Relaxed structures from a DFT study of gaseous Si(OH)2(OMe)2; name: dihydroxydimethoxysilane

They can include metastable forms and fragments. An ion may have rearranged or come apart. Learned potentials proposed many of the starting structures.

The neutral form of Si(OH)2(OMe)2 (2 C, 8 H, 4 O and 1 Si atoms, singlet), relaxed in ωB97X-D3(BJ):
15
pbc="F F F"
Si 0.441 0.459 0.271
O 1.99 0.801 0.677
H 2.358 0.305 1.414
O -0.119 1.737 -0.585
H 0.164 2.609 -0.293
C 0.707 -0.895 -2.024
O 0.26 -0.85 -0.678
H 1.804 -0.794 -2.081
H 0.42 -1.868 -2.45
H 0.246 -0.092 -2.623
C -1.708 -0.302 1.668
O -0.365 0.161 1.653
H -2.013 -0.435 2.717
H -2.385 0.429 1.194
H -1.801 -1.265 1.142

The cation of Si(OH)2(OMe)2 (2 C, 8 H, 4 O and 1 Si atoms, charge +1, doublet), relaxed in ωB97X-D3(BJ):
15
pbc="F F F"
Si 0.341 0.736 -0.047
O 1.728 1.056 0.668
H 2.43 1.61 0.312
O -0.193 1.684 -1.217
H -0.527 2.582 -1.112
C -0.18 -1.214 -1.995
O 0.565 -0.78 -0.909
H -0.877 -0.46 -2.379
H 0.573 -1.52 -2.761
H -0.657 -2.176 -1.71
C -0.622 -0.329 2.3
O -0.766 0.174 0.957
H -0.843 -1.406 2.291
H 0.392 -0.146 2.68
H -1.364 0.189 2.923
